Relaxed point defects in Mo2TaW2 (P4/nmm)

Each is one defect in a periodic cell, named by the atoms that it adds and removes. Nearby atoms may have rearranged, and its site needn't be the most stable one. Unless it was free, the lattice is the bulk crystal's, which may come from another functional.

Cu in place of one Ta atom (CuMo36Ta17W36), relaxed in r2SCAN:
90
Lattice="9.5353 0 0 0 9.5353 0 0 0 15.987" pbc="T T T"
Mo 0.795 0.795 0.728
Mo 3.97 0.795 0.756
Mo 7.155 0.795 0.756
Mo 0.795 3.97 0.756
Mo 3.974 3.974 0.765
Mo 7.15 3.974 0.765
Mo 0.795 7.155 0.756
Mo 3.974 7.15 0.765
Mo 7.15 7.15 0.765
Ta 2.384 2.384 2.414
Ta 5.562 2.384 2.414
Ta 8.741 2.384 2.414
Ta 2.384 5.562 2.414
Ta 5.562 5.562 2.411
Ta 8.741 5.562 2.414
Ta 2.384 8.741 2.414
Ta 5.562 8.741 2.414
Ta 8.741 8.741 2.414
Mo 0.795 0.795 4.053
Mo 3.972 0.795 4.059
Mo 7.152 0.795 4.059
Mo 0.795 3.972 4.059
Mo 3.974 3.974 4.062
Mo 7.151 3.974 4.062
Mo 0.795 7.152 4.059
Mo 3.974 7.151 4.062
Mo 7.151 7.151 4.062
W 2.383 2.383 5.603
W 5.562 2.384 5.606
W 8.742 2.383 5.603
W 2.384 5.562 5.606
W 5.562 5.562 5.604
W 8.74 5.562 5.606
W 2.383 8.742 5.603
W 5.562 8.74 5.606
W 8.742 8.742 5.603
W 0.795 0.795 7.222
W 3.972 0.795 7.214
W 7.152 0.795 7.214
W 0.795 3.972 7.214
W 3.975 3.975 7.214
W 7.15 3.975 7.214
W 0.795 7.152 7.214
W 3.975 7.15 7.214
W 7.15 7.15 7.214
W 2.383 2.383 8.775
W 5.562 2.383 8.78
W 8.741 2.383 8.775
W 2.383 5.562 8.78
W 5.562 5.562 8.776
W 8.741 5.562 8.78
W 2.383 8.741 8.775
W 5.562 8.741 8.78
W 8.741 8.741 8.775
W 0.795 0.795 10.412
W 3.969 0.795 10.389
W 7.155 0.795 10.389
W 0.795 3.969 10.389
W 3.975 3.975 10.382
W 7.149 3.975 10.382
W 3.975 7.149 10.382
W 7.149 7.149 10.382
W 0.795 7.155 10.389
Mo 2.376 2.376 11.921
Mo 5.562 2.379 11.934
Mo 8.748 2.376 11.921
Mo 2.379 5.562 11.934
Mo 5.562 5.562 11.932
Mo 8.746 5.562 11.934
Mo 2.376 8.748 11.921
Mo 5.562 8.746 11.934
Mo 8.748 8.748 11.921
Cu 0.795 0.795 13.565
Ta 3.943 0.795 13.566
Ta 7.182 0.795 13.566
Ta 0.795 3.943 13.566
Ta 3.965 3.965 13.569
Ta 7.16 3.965 13.569
Ta 0.795 7.182 13.566
Ta 3.965 7.16 13.569
Ta 7.16 7.16 13.569
Mo 2.377 2.377 15.229
Mo 5.562 2.378 15.221
Mo 8.748 2.377 15.229
Mo 2.378 5.562 15.221
Mo 5.562 5.562 15.225
Mo 8.747 5.562 15.221
Mo 2.377 8.748 15.229
Mo 5.562 8.747 15.221
Mo 8.748 8.748 15.229

Cu in place of one W atom (CuMo36Ta18W35), relaxed in r2SCAN:
90
Lattice="9.5353 0 0 0 9.5353 0 0 0 15.987" pbc="T T T"
Mo 0.795 0.795 0.771
Mo 3.972 0.795 0.763
Mo 7.153 0.795 0.763
Mo 0.795 3.972 0.763
Mo 3.973 3.973 0.762
Mo 7.151 3.973 0.762
Mo 0.795 7.153 0.763
Mo 3.973 7.151 0.762
Mo 7.151 7.151 0.762
Ta 2.384 2.384 2.425
Ta 5.562 2.383 2.424
Ta 8.741 2.384 2.425
Ta 2.383 5.562 2.424
Ta 5.562 5.562 2.423
Ta 8.741 5.562 2.424
Ta 2.384 8.741 2.425
Ta 5.562 8.741 2.424
Ta 8.741 8.741 2.425
Mo 0.795 0.795 4.102
Mo 3.971 0.795 4.065
Mo 7.153 0.795 4.065
Mo 0.795 3.971 4.065
Mo 3.974 3.974 4.06
Mo 7.151 3.974 4.06
Mo 0.795 7.153 4.065
Mo 3.974 7.151 4.06
Mo 7.151 7.151 4.06
W 2.386 2.386 5.607
W 5.562 2.384 5.604
W 8.739 2.386 5.607
W 2.384 5.562 5.604
W 5.562 5.562 5.608
W 8.74 5.562 5.604
W 2.386 8.739 5.607
W 5.562 8.74 5.604
W 8.739 8.739 5.607
Cu 0.795 0.795 7.196
W 3.954 0.795 7.212
W 7.171 0.795 7.212
W 0.795 3.954 7.212
W 3.971 3.971 7.213
W 7.154 3.971 7.213
W 0.795 7.171 7.212
W 3.971 7.154 7.213
W 7.154 7.154 7.213
W 2.385 2.385 8.772
W 5.562 2.383 8.772
W 8.74 2.385 8.772
W 2.383 5.562 8.772
W 5.562 5.562 8.771
W 8.741 5.562 8.772
W 2.385 8.74 8.772
W 5.562 8.741 8.772
W 8.74 8.74 8.772
W 0.795 0.795 10.339
W 3.97 0.795 10.378
W 7.154 0.795 10.378
W 0.795 3.97 10.378
W 3.973 3.973 10.383
W 7.151 3.973 10.383
W 0.795 7.154 10.378
W 3.973 7.151 10.383
W 7.151 7.151 10.383
Mo 2.383 2.383 11.924
Mo 5.562 2.382 11.922
Mo 8.742 2.383 11.924
Mo 2.382 5.562 11.922
Mo 5.562 5.562 11.932
Mo 8.743 5.562 11.922
Mo 2.383 8.742 11.924
Mo 5.562 8.743 11.922
Mo 8.742 8.742 11.924
Ta 0.795 0.795 13.559
Ta 3.972 0.795 13.568
Ta 7.153 0.795 13.568
Ta 0.795 3.972 13.568
Ta 3.974 3.974 13.568
Ta 7.15 3.974 13.568
Ta 0.795 7.153 13.568
Ta 3.974 7.15 13.568
Ta 7.15 7.15 13.568
Mo 2.382 2.382 15.224
Mo 5.562 2.384 15.225
Mo 8.742 2.382 15.224
Mo 2.384 5.562 15.225
Mo 5.562 5.562 15.225
Mo 8.741 5.562 15.225
Mo 2.382 8.742 15.224
Mo 5.562 8.741 15.225
Mo 8.742 8.742 15.224

Cu in place of one Mo atom (CuMo35Ta18W36), relaxed in r2SCAN:
90
Lattice="9.5353 0 0 0 9.5353 0 0 0 15.987" pbc="T T T"
Mo 0.797 0.796 0.753
Mo 3.971 0.796 0.772
Mo 7.159 0.796 0.772
Mo 0.797 3.97 0.772
Mo 3.977 3.976 0.76
Mo 7.153 3.976 0.76
Mo 0.797 7.158 0.772
Mo 3.977 7.152 0.76
Mo 7.153 7.152 0.76
Ta 2.375 2.373 2.429
Ta 5.565 2.384 2.42
Ta 8.755 2.373 2.429
Ta 2.386 5.564 2.42
Ta 5.565 5.564 2.421
Ta 8.744 5.564 2.42
Ta 5.565 8.743 2.42
Ta 2.375 8.754 2.429
Ta 8.755 8.754 2.429
Cu 0.797 0.796 4.098
Mo 3.958 0.796 4.067
Mo 7.172 0.796 4.067
Mo 0.797 3.957 4.067
Mo 3.972 3.971 4.056
Mo 7.158 3.971 4.056
Mo 0.797 7.171 4.067
Mo 3.972 7.157 4.056
Mo 7.158 7.157 4.056
W 2.391 2.39 5.611
W 5.565 2.386 5.601
W 8.739 2.39 5.611
W 2.387 5.564 5.601
W 5.565 5.564 5.6
W 8.743 5.564 5.601
W 2.391 8.738 5.611
W 5.565 8.742 5.601
W 8.739 8.738 5.611
W 0.797 0.796 7.172
W 3.976 0.796 7.212
W 7.155 0.796 7.212
W 0.797 3.974 7.212
W 3.978 3.977 7.213
W 7.152 3.977 7.213
W 0.797 7.153 7.212
W 3.978 7.151 7.213
W 7.152 7.151 7.213
W 2.386 2.385 8.775
W 5.565 2.385 8.771
W 8.744 2.385 8.775
W 2.386 5.564 8.771
W 5.565 5.564 8.779
W 8.744 5.564 8.771
W 2.386 8.743 8.775
W 5.565 8.743 8.771
W 8.744 8.743 8.775
W 0.797 0.796 10.372
W 3.975 0.796 10.384
W 7.155 0.796 10.384
W 0.797 3.974 10.384
W 3.976 3.974 10.382
W 7.155 3.974 10.382
W 0.797 7.154 10.384
W 3.976 7.153 10.382
W 7.155 7.153 10.382
Mo 2.386 2.385 11.927
Mo 5.565 2.385 11.925
Mo 8.744 2.385 11.927
Mo 2.386 5.564 11.925
Mo 5.565 5.564 11.926
Mo 8.744 5.564 11.925
Mo 2.386 8.743 11.927
Mo 5.565 8.743 11.925
Mo 8.744 8.743 11.927
Ta 0.797 0.796 13.567
Ta 3.975 0.796 13.57
Ta 7.155 0.796 13.57
Ta 0.797 3.974 13.57
Ta 3.976 3.974 13.568
Ta 7.155 3.974 13.568
Ta 0.797 7.154 13.57
Ta 3.976 7.153 13.568
Ta 7.155 7.153 13.568
Mo 2.388 2.387 15.226
Mo 5.565 2.385 15.227
Mo 8.742 2.387 15.226
Mo 2.387 5.564 15.227
Mo 5.565 5.564 15.223
Mo 8.744 5.564 15.227
Mo 2.388 8.741 15.226
Mo 5.565 8.742 15.227
Mo 8.742 8.741 15.226
